Relaxed point defects in Ge2Li4CdTeS6 (Cc)

Each is one defect in a periodic cell, named by the atoms that it adds and removes. Nearby atoms may have rearranged, and its site needn't be the most stable one. Unless it was free, the lattice is the bulk crystal's, which may come from another functional.

S in place of one Li atom (Cd4Ge8Li15S25Te4, charge +2, atomic moments summing to 0.6 μB), loosely relaxed in r2SCAN+rVV10:
56
Lattice="-8.8337 -3.391 0.0184 0.7112 0 -10.2443 8.8337 -10.173 -0.0184" pbc="T T T"
Ge 0.656 -11.359 -10.07
S -4.683 -4.132 -9.964
S 3.941 -7.734 -9.894
Ge 4.525 -5.635 -9.635
Ge -4.195 -1.939 -9.516
S 7.685 -8.986 -9.405
S -1.219 -5.58 -9.395
Cd -0.709 -8.013 -8.892
Cd -0.653 -1.281 -8.916
Te 2.488 -4.302 -8.657
Te 2.552 -11.218 -8.293
S -2.863 -8.873 -7.93
Li 3.204 -8.499 -7.781
Li -5.688 -5.07 -7.815
S -2.78 -2.15 -7.844
Li 6.63 -7.729 -7.536
Li -2.134 -4.475 -7.364
S 1.008 -7.838 -6.988
S 0.963 -1.122 -6.932
Li 1.68 -5.653 -6.332
S 4.952 -8.981 -6.177
S -4.014 -5.61 -6.243
Li 1.611 -12.587 -6.041
S -0.193 -11.015 -6.015
Li -3.519 -7.946 -5.808
S -0.271 -4.37 -5.777
Li 5.308 -11.405 -5.749
Ge 0.238 -8.965 -5.251
Ge 0.183 -2.287 -5.225
S 3.511 -5.787 -4.818
S -5.306 -2.46 -4.689
Cd 7.239 -9.023 -4.553
Ge -4.659 -4.54 -4.458
Ge 4.125 -7.853 -4.443
S -1.578 -8.111 -4.341
S -1.543 -1.326 -4.25
Cd -1.102 -5.677 -3.749
Te 2.085 -9.127 -3.409
Te 2.109 -2.509 -3.416
S 5.691 -8.019 -2.858
S -3.206 -4.669 -2.798
Li 2.912 -11.675 -2.664
Li 2.774 -5.251 -2.62
Li -2.429 -9.191 -2.27
Li -2.692 -2.38 -2.313
S 0.566 -5.763 -1.815
S 0.9 -12.604 -1.569
S -4.286 -8.039 -1.178
S 4.572 -11.122 -1.092
Li 1.313 -7.879 -1.023
Li -3.704 -5.787 -0.764
S -0.877 -2.585 -0.764
S -0.533 -9.384 -0.657
Li 5.075 -8.82 -0.689
S -7.328 -4.164 -0.636
Ge -0.2 -4.573 -0.111

S in place of one Li atom (Cd4Ge8Li15S25Te4, charge -2, atomic moments summing to 0.6 μB), loosely relaxed in r2SCAN+rVV10:
56
Lattice="-8.8337 -3.391 0.0184 0.7112 0 -10.2443 8.8337 -10.173 -0.0184" pbc="T T T"
S 3.789 -7.681 -10.039
S -4.876 -4.267 -10.026
Ge 4.528 -5.628 -9.637
Ge -4.212 -2.213 -9.631
S 7.7 -8.972 -9.476
S -1.115 -5.413 -9.42
Cd -0.795 -7.793 -8.883
Cd -0.661 -1.3 -8.767
Te 2.546 -11.133 -8.584
Te 2.733 -4.303 -8.4
S -2.698 -9.206 -8.066
Li 3.166 -8.472 -7.869
S -2.841 -2.158 -7.912
Li -5.242 -5.084 -7.811
Li 6.776 -7.989 -7.414
S 0.972 -7.873 -6.942
S 1.119 -0.987 -6.934
S -2.962 -5.655 -6.73
S 4.872 -9.039 -6.266
Li 1.757 -12.406 -6.231
Li 1.786 -5.688 -6.231
Li -3.295 -8.07 -6.058
S -0.035 -4.144 -5.972
Li 5.39 -11.364 -5.84
S -0.211 -11.138 -5.772
S -4.69 -5.992 -5.654
Ge 0.241 -9.031 -5.203
Ge 0.361 -2.155 -5.198
S 3.713 -5.838 -4.844
S -5.238 -2.358 -4.718
Ge 4.199 -7.928 -4.495
S -1.514 -1.267 -4.358
S -1.58 -8.165 -4.323
Cd -1.295 -5.579 -4.324
Ge -4.821 -4.415 -4.082
Cd 7.782 -9.03 -3.746
Te 2.118 -9.106 -3.399
Te 1.946 -2.213 -3.112
S 5.66 -8.072 -2.8
Li 2.726 -4.973 -2.79
S -3.077 -4.584 -2.757
Li 2.821 -11.675 -2.666
Li -2.546 -9.166 -2.262
S 0.449 -5.625 -2.277
Li -2.39 -2.319 -2.239
S 0.662 -12.351 -1.818
Li 1.163 -7.638 -1.254
S 4.599 -11.281 -1.164
S -4.329 -7.944 -1.172
Li -7.69 -4.296 -0.854
S -0.651 -9.178 -0.664
Li 4.956 -8.953 -0.642
Li -3.718 -5.631 -0.621
S -0.623 -2.443 -0.619
Ge 0.026 -4.628 -0.22
Ge -0.127 -11.24 -0.056

S in place of one Cd atom (Cd3Ge8Li16S25Te4, charge +2), loosely relaxed in r2SCAN+rVV10:
56
Lattice="-8.8337 -3.391 0.0184 0.7112 0 -10.2443 8.8337 -10.173 -0.0184" pbc="T T T"
Ge 0.581 -4.638 -10.107
S 3.811 -7.711 -9.964
S -4.839 -4.321 -9.866
Ge -4.365 -2.205 -9.84
S 7.598 -8.881 -9.566
Ge 4.529 -5.669 -9.644
S -1.238 -5.553 -9.336
S -0.793 -1.284 -8.991
Cd -0.771 -8.051 -8.83
Te 2.538 -11.196 -8.558
Te 2.537 -4.331 -8.494
S -2.539 -2.007 -8.201
S -2.881 -9.011 -7.91
Li 3.168 -8.499 -7.814
Li -5.622 -5.025 -7.703
Li 6.671 -7.864 -7.354
Li -2.036 -4.478 -7.274
S 0.965 -7.927 -6.971
S 1.036 -1.171 -6.801
S 4.872 -9.06 -6.269
Li 1.648 -12.505 -6.213
Li 1.657 -5.764 -6.211
S -3.891 -5.6 -6.21
S -0.252 -11.119 -5.792
Li -3.469 -7.956 -5.794
Li 5.493 -11.287 -5.682
S -0.217 -4.364 -5.701
Ge 0.235 -9.034 -5.195
Ge 0.302 -2.306 -5.07
S -5.188 -2.45 -4.903
S 3.583 -5.837 -4.848
Ge 4.182 -7.92 -4.527
Ge -4.62 -4.524 -4.449
S -1.559 -8.103 -4.29
S -1.465 -1.313 -4.179
Cd 7.756 -8.998 -3.774
Cd -1.153 -5.675 -3.747
Te 2.099 -9.084 -3.412
Te 2.215 -2.402 -3.33
Li 2.739 -11.743 -2.888
S 5.636 -8.058 -2.839
Li 2.852 -5.096 -2.705
S -3.184 -4.623 -2.74
Li -2.538 -9.202 -2.299
Li -2.616 -2.361 -2.348
S 0.667 -12.473 -1.846
S 0.562 -5.439 -1.78
S 4.48 -11.278 -1.308
S -4.281 -7.972 -1.116
Li 1.186 -7.725 -1.127
Li -7.525 -4.437 -1.012
Li 4.871 -8.946 -0.767
S -0.661 -9.27 -0.68
Li -3.829 -5.66 -0.679
S -0.851 -2.356 -0.412
Ge -0.068 -11.322 -0.119

S in place of one Cd atom (Cd3Ge8Li16S25Te4, charge +1, atomic moments summing to 0.7 μB), loosely relaxed in r2SCAN+rVV10:
56
Lattice="-8.8337 -3.391 0.0184 0.7112 0 -10.2443 8.8337 -10.173 -0.0184" pbc="T T T"
Ge 0.559 -4.655 -10.175
S 3.888 -7.722 -9.921
S -4.975 -4.365 -9.941
Ge -4.408 -2.265 -9.8
Ge 4.545 -5.66 -9.612
S 7.625 -8.699 -9.471
S -1.233 -5.617 -9.367
S -0.937 -1.569 -9.074
Cd -0.735 -8.084 -8.859
Te 2.547 -11.197 -8.53
Te 2.509 -4.362 -8.518
S -2.634 -2.325 -8.207
S -2.873 -8.924 -7.877
Li 3.195 -8.534 -7.801
Li -5.699 -5.061 -7.75
Li 6.727 -7.771 -7.358
Li -2.017 -4.593 -7.276
S 0.988 -7.924 -6.966
S 1.021 -1.063 -6.808
S 4.937 -9.006 -6.264
Li 1.698 -12.456 -6.155
Li 1.668 -5.753 -6.224
S -3.955 -5.59 -6.227
Li 5.535 -11.294 -5.8
S -0.234 -11.099 -5.751
Li -3.482 -7.921 -5.765
S -0.202 -4.329 -5.715
Ge 0.258 -9.014 -5.18
Ge 0.31 -2.243 -5.12
S 3.582 -5.825 -4.835
S -5.132 -2.402 -4.845
Ge 4.212 -7.903 -4.514
Ge -4.636 -4.508 -4.451
S -1.542 -8.073 -4.292
S -1.481 -1.298 -4.209
Cd 7.752 -8.993 -3.751
Cd -1.109 -5.641 -3.745
Te 2.148 -9.105 -3.412
Te 2.172 -2.351 -3.327
Li 2.748 -11.757 -2.821
S 5.646 -8.022 -2.808
S -3.191 -4.666 -2.752
Li 2.859 -5.027 -2.711
Li -2.734 -2.366 -2.444
Li -2.481 -9.166 -2.255
S 0.638 -12.417 -1.817
S 0.608 -5.517 -1.805
S 4.466 -11.287 -1.236
S -4.277 -7.979 -1.103
Li 1.332 -7.73 -1.14
Li -7.695 -4.42 -1.017
S -0.544 -9.155 -0.717
Li 4.987 -8.956 -0.688
Li -3.873 -5.657 -0.656
S -0.958 -2.533 -0.535
Ge -0.105 -11.239 -0.09

S in place of one Ge atom (Cd4Ge7Li16S25Te4, charge +2), loosely relaxed in r2SCAN+rVV10:
56
Lattice="-8.8337 -3.391 0.0184 0.7112 0 -10.2443 8.8337 -10.173 -0.0184" pbc="T T T"
S 3.929 -7.741 -9.919
S -4.853 -4.378 -9.915
Ge 4.591 -5.685 -9.699
Ge -4.269 -2.278 -9.62
S 7.633 -8.843 -9.463
S -0.984 -5.5 -9.486
Cd -0.645 -8.174 -8.841
Cd -0.831 -1.017 -8.671
Te 2.589 -4.339 -8.557
Te 2.522 -11.23 -8.549
S -2.891 -8.785 -7.931
S -2.851 -2.201 -7.89
Li 3.17 -8.567 -7.802
Li -5.666 -4.94 -7.783
Li 6.644 -7.727 -7.39
Li -2.204 -4.406 -7.291
S 0.984 -7.897 -6.944
S 0.976 -1.117 -6.913
S 4.908 -8.994 -6.264
Li 1.629 -12.482 -6.194
S -4.028 -5.656 -6.234
Li 1.652 -5.729 -6.23
Li 5.332 -11.328 -5.798
S -0.286 -11.088 -5.783
S -0.249 -4.335 -5.797
Li -3.47 -7.939 -5.708
Ge 0.259 -9.035 -5.174
Ge 0.225 -2.252 -5.16
S 3.566 -5.818 -4.856
S -5.286 -2.43 -4.783
Ge 4.191 -7.902 -4.518
Ge -4.713 -4.515 -4.481
S -1.522 -8.079 -4.252
S -1.556 -1.296 -4.281
Cd -1.193 -5.63 -3.875
Cd 7.741 -9.003 -3.764
Te 2.134 -9.083 -3.384
Te 2.111 -2.385 -3.392
S 5.629 -8.032 -2.818
Li 2.876 -4.998 -2.75
S -3.216 -4.665 -2.815
Li 2.816 -11.765 -2.679
Li -2.605 -2.413 -2.377
Li -2.482 -9.208 -2.277
S 0.637 -12.496 -1.829
S 0.559 -5.551 -1.67
S -4.243 -7.966 -1.158
S 4.602 -11.361 -1.125
Li -7.483 -4.463 -1.058
Li 1.293 -7.85 -1.032
S -0.598 -9.27 -0.703
Li 4.989 -9.024 -0.721
Li -3.872 -5.635 -0.747
S -0.649 -2.649 -0.545
Ge -0.076 -11.349 -0.081
S -0.119 -4.531 -0.039

S in place of one Ge atom (Cd4Ge7Li16S25Te4, charge +1, atomic moments summing to 0.6 μB), loosely relaxed in r2SCAN+rVV10:
56
Lattice="-8.8337 -3.391 0.0184 0.7112 0 -10.2443 8.8337 -10.173 -0.0184" pbc="T T T"
S 3.901 -7.673 -9.885
S -4.896 -4.342 -9.92
Ge 4.613 -5.623 -9.557
S -1.158 -5.525 -9.601
Ge -4.289 -2.254 -9.625
S 7.656 -8.9 -9.465
Cd -0.613 -8.056 -8.889
Cd -0.771 -1.131 -8.792
Te 2.518 -11.21 -8.548
Te 2.784 -4.284 -8.303
S -2.719 -8.914 -7.88
S -2.849 -2.177 -7.91
Li 3.183 -8.55 -7.798
Li -5.625 -4.971 -7.773
Li 6.718 -7.806 -7.385
Li -2.161 -4.403 -7.375
S 1.01 -7.882 -6.932
S 0.98 -1.125 -6.938
Li 1.642 -12.499 -6.216
S 4.912 -8.978 -6.241
Li 1.716 -5.718 -6.202
S -3.95 -5.604 -6.215
Li 5.334 -11.321 -5.814
S -0.247 -11.103 -5.762
Li -3.485 -7.959 -5.783
S -0.251 -4.348 -5.824
Ge 0.258 -9.024 -5.179
Ge 0.221 -2.267 -5.192
S 3.592 -5.815 -4.751
S -5.288 -2.415 -4.787
Ge 4.205 -7.905 -4.473
Ge -4.696 -4.498 -4.473
S -1.55 -8.101 -4.284
S -1.555 -1.297 -4.303
Cd -1.23 -5.639 -3.899
Cd 7.755 -9.014 -3.754
Te 2.128 -9.087 -3.387
Te 2.117 -2.398 -3.421
S 5.652 -8.057 -2.78
S -3.232 -4.645 -2.797
Li 2.795 -11.763 -2.687
Li 2.826 -5.031 -2.644
Li -2.624 -2.388 -2.371
Li -2.511 -9.194 -2.255
S 0.645 -12.514 -1.814
S 0.444 -5.576 -1.799
S 4.561 -11.321 -1.133
S -4.263 -7.97 -1.095
Li 1.297 -7.789 -1.054
Li -7.539 -4.522 -1.054
Li -3.942 -5.642 -0.76
S -0.577 -9.271 -0.719
Li 4.951 -8.979 -0.664
S -0.74 -2.641 -0.661
Ge -0.08 -11.345 -0.076
S -0.222 -4.564 -0.12

Te in place of one Li atom (Cd4Ge8Li15S24Te5, charge +1), relaxed in r2SCAN+rVV10:
56
Lattice="-8.8337 -3.391 0.0184 0.7112 0 -10.2443 8.8337 -10.173 -0.0184" pbc="T T T"
Ge 0.588 -4.512 -10.226
S 3.99 -7.707 -10.036
S -4.917 -4.273 -9.862
Ge 4.58 -5.629 -9.615
S 7.633 -8.892 -9.501
Ge -4.349 -2.192 -9.466
S -1.215 -5.407 -9.315
Cd -0.744 -7.877 -8.946
Cd -0.832 -1.155 -8.768
Te 2.391 -11.134 -8.533
Te 2.534 -4.429 -8.495
Li 3.127 -8.461 -7.959
S -2.8 -8.873 -7.903
Li -5.638 -5.205 -7.789
Li 6.929 -7.664 -7.562
S -3.009 -1.988 -7.643
Li -2.155 -4.297 -7.238
S 0.995 -7.864 -7.004
S 0.995 -1.28 -6.976
Li 1.534 -12.642 -6.386
S 4.969 -8.499 -6.418
Li 1.688 -5.72 -6.183
S -3.916 -5.607 -6.188
S -0.215 -11.125 -5.832
Li -3.391 -7.913 -5.755
S -0.239 -4.387 -5.737
Te 4.243 -10.916 -5.542
Ge 0.316 -9.054 -5.278
Ge 0.288 -2.315 -5.137
S 3.55 -5.622 -4.671
Ge 4.328 -7.626 -4.502
S -5.797 -2.828 -4.545
S -1.4 -8.095 -4.266
Ge -4.666 -4.744 -4.347
S -1.505 -1.338 -4.337
Cd 7.789 -9.089 -3.857
Te 2.453 -9.363 -3.713
Cd -1.062 -5.621 -3.701
Te 2.133 -2.544 -3.287
S 5.754 -7.966 -2.853
S -3.162 -4.621 -2.729
Li 2.797 -5.095 -2.489
Li 2.904 -12.199 -2.339
Li -2.464 -9.1 -2.251
Li -2.443 -2.338 -2.24
S 0.605 -12.458 -1.886
S 0.583 -5.692 -1.734
S -4.235 -7.894 -1.075
S 4.601 -11.338 -0.993
Li 1.287 -7.848 -1.014
Li -7.58 -4.447 -1.02
Li 5.032 -8.982 -0.76
S -0.608 -9.224 -0.707
Li -3.831 -5.553 -0.593
S -0.651 -2.436 -0.56
Ge -0.124 -11.323 -0.141

Te in place of one Li atom (Cd4Ge8Li15S24Te5, charge +3), loosely relaxed in r2SCAN+rVV10:
56
Lattice="-8.8337 -3.391 0.0184 0.7112 0 -10.2443 8.8337 -10.173 -0.0184" pbc="T T T"
S 3.891 -7.717 -9.991
S -1.007 -5.698 -9.731
Ge 4.574 -5.67 -9.68
S -4.579 -4.346 -9.559
S 7.632 -8.809 -9.475
Ge -4.347 -2.118 -9.511
Cd -0.621 -8.185 -8.939
Cd -0.635 -1.002 -8.925
Te 2.529 -4.44 -8.564
Te 2.457 -11.184 -8.45
S -2.817 -8.849 -7.975
Li 3.196 -8.452 -7.842
Li -5.891 -5.236 -7.73
S -2.807 -2.004 -7.724
Te -2.448 -4.473 -7.64
Li 6.697 -7.732 -7.401
S 0.97 -7.938 -6.987
S 0.897 -1.053 -6.889
S 4.945 -9.039 -6.359
Li 1.583 -5.77 -6.293
Li 1.573 -12.468 -6.133
S -4.133 -5.583 -6.09
Li -3.43 -8.055 -5.814
S -0.482 -4.294 -5.832
S -0.309 -11.102 -5.746
Li 5.284 -11.224 -5.512
Ge 0.25 -9.033 -5.197
Ge 0.138 -2.17 -5.156
S 3.571 -5.873 -4.977
S -5.385 -2.359 -4.685
Ge 4.223 -7.941 -4.613
S -1.565 -8.086 -4.317
Ge -4.817 -4.398 -4.273
S -1.565 -1.245 -4.161
Cd 7.829 -8.949 -3.666
Cd -1.227 -5.708 -3.667
Te 2.135 -2.627 -3.527
Te 2.154 -9.077 -3.447
S 5.627 -8.053 -2.87
Li 2.976 -5.387 -2.761
S -3.248 -4.548 -2.73
Li 2.793 -11.63 -2.588
Li -2.497 -9.208 -2.296
Li -2.456 -2.347 -2.156
S 0.685 -5.537 -1.995
S 0.745 -12.572 -1.75
S -4.303 -7.969 -1.186
Li 1.276 -7.748 -1.169
Li -7.346 -4.621 -1.07
S 4.593 -11.329 -1.016
S -0.542 -9.302 -0.796
Li -3.804 -5.715 -0.762
Li 4.969 -8.935 -0.735
S -0.57 -2.405 -0.614
Ge 0.036 -4.486 -0.168
Ge -0.071 -11.348 -0.098

Te in place of one Li atom (Cd4Ge8Li15S24Te5, charge -1), relaxed in r2SCAN+rVV10:
56
Lattice="-8.8337 -3.391 0.0184 0.7112 0 -10.2443 8.8337 -10.173 -0.0184" pbc="T T T"
S 3.934 -7.824 -9.939
S -4.386 -4.191 -9.666
Ge 4.479 -5.728 -9.583
S 7.667 -8.745 -9.544
Ge -4.082 -2.007 -9.541
S -1.254 -5.655 -9.327
Cd -0.433 -0.928 -8.903
Cd -0.787 -8.05 -8.711
Te 2.503 -11.233 -8.587
Te 2.381 -4.642 -8.456
S -2.63 -1.802 -7.876
S -2.93 -9.002 -7.843
Li 3.123 -8.607 -7.837
Li -5.729 -5.35 -7.833
Li -2.227 -4.227 -7.461
Li 6.672 -7.833 -7.431
S 0.98 -7.951 -6.879
S 1.032 -1.143 -6.824
S -3.899 -5.619 -6.303
Li 1.7 -12.523 -6.19
S 4.847 -8.911 -6.235
Li 1.518 -5.768 -6.119
S -0.266 -11.155 -5.834
Li 5.362 -11.233 -5.781
Li -3.534 -7.931 -5.767
S -0.354 -4.308 -5.775
Ge 0.234 -9.107 -5.148
Ge 0.23 -2.255 -5.113
S 3.459 -5.719 -4.776
S -5.186 -2.441 -4.835
Ge -4.682 -4.576 -4.556
Ge 4.093 -7.804 -4.499
S -1.563 -8.122 -4.289
S -1.586 -1.286 -4.256
Cd 7.628 -8.997 -3.821
Cd -1.102 -5.656 -3.761
Te 2.175 -9.204 -3.411
Te 2.109 -2.25 -3.351
S 5.594 -7.912 -2.845
S -3.238 -4.71 -2.835
Li 2.876 -11.936 -2.709
Li 2.719 -4.872 -2.659
Li -2.645 -2.433 -2.391
Li -2.489 -9.105 -2.194
S 0.596 -12.065 -2.069
S 0.596 -5.702 -1.828
S 4.572 -11.225 -1.204
S -4.361 -8.003 -1.062
Li 1.338 -7.841 -1.134
Li 5.038 -8.93 -0.768
Li -3.758 -5.71 -0.714
S -0.619 -9.074 -0.588
S -1.003 -2.709 -0.642
Ge -0.087 -11.192 -0.189
Te -7.459 -4.779 -0.108
Ge -0.224 -4.682 -0.026

Te in place of one Li atom (Cd4Ge8Li15S24Te5, charge -3), relaxed in r2SCAN+rVV10:
56
Lattice="-8.8337 -3.391 0.0184 0.7112 0 -10.2443 8.8337 -10.173 -0.0184" pbc="T T T"
S 3.859 -7.722 -9.913
S -4.451 -4.238 -9.85
Ge -4.153 -2.083 -9.605
S 7.638 -8.769 -9.523
Ge 4.505 -5.651 -9.388
S -1.156 -5.568 -9.4
Cd -0.511 -0.997 -8.96
Cd -0.708 -7.871 -8.742
Te 2.479 -11.227 -8.601
Te 2.707 -4.598 -7.954
S -2.667 -9.121 -7.855
Li -5.667 -5.326 -7.934
S -2.729 -1.822 -7.912
Li 3.143 -8.554 -7.808
Li -2.093 -4.212 -7.637
Li 6.744 -7.926 -7.368
S 1.041 -1.107 -6.892
S 1.016 -7.927 -6.813
S -3.774 -5.481 -6.377
Li 1.732 -12.524 -6.227
S 4.855 -8.926 -6.18
Li -3.741 -7.95 -6.064
Li 1.631 -5.812 -5.868
S -0.283 -4.289 -5.93
S -0.21 -11.203 -5.808
Li 5.341 -11.25 -5.807
Ge 0.282 -2.278 -5.194
Ge 0.203 -9.115 -5.138
S -5.203 -2.415 -4.822
S 3.606 -5.772 -4.574
Ge -4.623 -4.549 -4.613
S -1.692 -8.246 -4.405
Ge 4.118 -7.874 -4.386
S -1.552 -1.309 -4.353
Cd -1.186 -5.744 -4.026
Cd 7.665 -9.051 -3.819
Te 2.15 -9.293 -3.381
Te 2.184 -2.306 -3.446
S -3.197 -4.68 -2.905
S 5.645 -8.031 -2.758
Li 2.828 -12.01 -2.694
Li 2.683 -4.96 -2.554
Li -2.699 -2.352 -2.477
S 0.529 -5.817 -2.26
Li -2.595 -9.108 -2.196
S 0.578 -12.105 -2.025
S 4.469 -11.186 -1.219
Li 1.294 -7.754 -1.212
S -4.405 -7.979 -0.963
Li 4.941 -8.907 -0.667
Li -3.61 -5.718 -0.723
S -1.202 -2.624 -0.723
S -0.635 -9.075 -0.616
Te 1.189 -1.509 -0.254
Ge -0.138 -11.179 -0.176
Ge 0.079 -4.583 -0.171

Te in place of one Li atom (Cd4Ge8Li15S24Te5, charge +2, atomic moments summing to 0.6 μB), loosely relaxed in r2SCAN+rVV10:
56
Lattice="-8.8337 -3.391 0.0184 0.7112 0 -10.2443 8.8337 -10.173 -0.0184" pbc="T T T"
Ge 0.583 -4.517 -10.237
S 3.988 -7.69 -10.05
S -4.932 -4.277 -9.811
Ge 4.566 -5.612 -9.633
S 7.643 -8.883 -9.479
Ge -4.375 -2.198 -9.472
S -1.236 -5.395 -9.343
Cd -0.769 -7.847 -8.929
Cd -0.759 -1.137 -8.834
Te 2.446 -11.09 -8.494
Te 2.515 -4.444 -8.508
Li 3.13 -8.368 -7.976
S -2.824 -8.856 -7.914
Li -5.689 -5.236 -7.763
S -2.937 -2.041 -7.677
Li 6.954 -7.608 -7.584
Li -2.178 -4.396 -7.257
S 0.984 -7.85 -7.01
S 0.95 -1.234 -6.942
S 5.02 -8.495 -6.443
Li 1.538 -12.62 -6.337
S -3.945 -5.677 -6.212
Li 1.649 -5.702 -6.18
S -0.236 -11.144 -5.814
Te 4.539 -10.966 -5.703
Li -3.377 -7.959 -5.735
S -0.308 -4.379 -5.729
Ge 0.32 -9.064 -5.297
Ge 0.205 -2.311 -5.156
S 3.537 -5.656 -4.699
S -5.622 -2.772 -4.603
Ge 4.293 -7.665 -4.499
Ge -4.683 -4.793 -4.384
S -1.579 -1.292 -4.261
S -1.377 -8.126 -4.245
Cd 7.811 -9.007 -3.768
Te 2.446 -9.4 -3.71
Cd -1.071 -5.654 -3.681
Te 2.043 -2.487 -3.302
S 5.721 -7.965 -2.837
S -3.205 -4.686 -2.745
Li 2.788 -5.08 -2.519
Li 2.944 -12.203 -2.358
Li -2.467 -9.104 -2.224
Li -2.497 -2.421 -2.184
S 0.656 -12.435 -1.817
S 0.589 -5.683 -1.742
S -4.258 -7.877 -1.093
Li 1.31 -7.853 -1.073
S 4.613 -11.341 -0.965
Li -7.575 -4.437 -0.977
S -0.592 -9.207 -0.668
Li 5.021 -8.972 -0.744
Li -3.861 -5.561 -0.587
S -0.644 -2.44 -0.599
Ge -0.132 -11.291 -0.097

Te in place of one Li atom (Cd4Ge8Li15S24Te5, charge -2, atomic moments summing to 0.6 μB), relaxed in r2SCAN+rVV10:
56
Lattice="-8.8337 -3.391 0.0184 0.7112 0 -10.2443 8.8337 -10.173 -0.0184" pbc="T T T"
S 3.908 -7.786 -9.933
S -4.431 -4.217 -9.79
S 7.656 -8.756 -9.55
Ge -4.112 -2.051 -9.592
Ge 4.496 -5.698 -9.498
S -1.275 -5.628 -9.357
Cd -0.479 -0.97 -8.951
Cd -0.755 -7.964 -8.73
Te 2.497 -11.24 -8.604
Te 2.578 -4.595 -8.217
Li -5.683 -5.315 -7.903
S -2.682 -1.821 -7.905
S -2.796 -9.075 -7.844
Li 3.145 -8.597 -7.834
Li -2.167 -4.233 -7.536
Li 6.715 -7.888 -7.412
S 1.008 -7.948 -6.867
S 1.04 -1.141 -6.881
S -3.843 -5.572 -6.356
Li 1.717 -12.539 -6.222
S 4.859 -8.922 -6.217
Li 1.586 -5.79 -6.051
Li -3.566 -7.94 -5.881
S -0.317 -4.31 -5.851
S -0.233 -11.182 -5.833
Li 5.35 -11.245 -5.806
Ge 0.236 -9.116 -5.157
Ge 0.263 -2.271 -5.166
S -5.188 -2.442 -4.842
S 3.526 -5.737 -4.712
Ge -4.647 -4.578 -4.598
Ge 4.105 -7.83 -4.462
S -1.599 -8.171 -4.342
S -1.566 -1.302 -4.32
Cd -1.098 -5.691 -3.858
Cd 7.64 -9.028 -3.835
Te 2.174 -9.251 -3.409
Te 2.149 -2.279 -3.404
S -3.21 -4.707 -2.883
S 5.621 -7.955 -2.82
Li 2.857 -12.001 -2.71
Li 2.716 -4.913 -2.627
Li -2.677 -2.402 -2.456
Li -2.507 -9.108 -2.197
S 0.586 -12.056 -2.069
S 0.579 -5.734 -1.999
S 4.526 -11.206 -1.229
Li 1.334 -7.8 -1.178
S -4.364 -8.02 -1.035
Li 4.999 -8.918 -0.739
Li -3.71 -5.734 -0.749
S -1.124 -2.672 -0.694
S -0.613 -9.064 -0.599
Ge -0.106 -11.18 -0.191
Te 1.274 -1.449 -0.212
Ge -0.139 -4.645 -0.051

Te in place of one Cd atom (Cd3Ge8Li16S24Te5, charge +2), loosely relaxed in r2SCAN+rVV10:
56
Lattice="-8.8337 -3.391 0.0184 0.7112 0 -10.2443 8.8337 -10.173 -0.0184" pbc="T T T"
S 3.929 -7.732 -9.903
S -4.938 -4.379 -9.929
Ge 4.569 -5.649 -9.64
S 7.661 -8.693 -9.467
S -1.211 -5.486 -9.474
Ge -4.38 -2.356 -9.426
Te -1.108 -1.171 -9.11
Cd -0.718 -7.931 -8.864
Te 2.536 -11.116 -8.481
Te 2.506 -4.477 -8.494
S -2.83 -8.879 -7.924
Li -5.844 -5.209 -7.881
Li 3.222 -8.388 -7.751
S -2.872 -2.321 -7.702
Li -2.074 -4.635 -7.354
Li 6.68 -7.691 -7.298
S 0.684 -1.185 -7.106
S 0.989 -7.924 -6.948
Li 1.593 -12.556 -6.261
S 4.945 -8.983 -6.26
S -4.054 -5.546 -6.339
Li 1.645 -5.766 -6.157
S -0.243 -11.126 -5.77
Li -3.481 -7.872 -5.824
S -0.318 -4.412 -5.737
Li 5.31 -11.245 -5.633
Ge 0.267 -9.046 -5.18
Ge 0.115 -2.317 -5.209
S 3.617 -5.799 -4.845
S -5.333 -2.407 -4.801
Ge 4.23 -7.873 -4.512
Ge -4.692 -4.491 -4.54
S -1.555 -8.13 -4.316
S -1.56 -1.27 -4.227
Cd 7.805 -8.974 -3.736
Cd -1.154 -5.715 -3.701
Te 2.101 -2.41 -3.525
Te 2.194 -9.116 -3.416
S 5.675 -8.048 -2.808
S -3.263 -4.663 -2.831
Li 2.981 -11.71 -2.66
Li 2.817 -5.073 -2.736
Li -2.518 -9.166 -2.274
Li -2.422 -2.502 -2.315
S 0.629 -5.676 -1.852
S 0.741 -12.368 -1.82
Li -7.469 -4.404 -1.205
S -4.318 -7.955 -1.148
Li 1.362 -7.823 -1.109
S 4.899 -11.379 -0.748
S -0.588 -9.169 -0.688
Li 4.969 -8.869 -0.71
Li -3.854 -5.655 -0.714
S -0.504 -2.506 -0.741
Ge -0.001 -11.209 -0.1
Ge -0.065 -4.634 -0.042
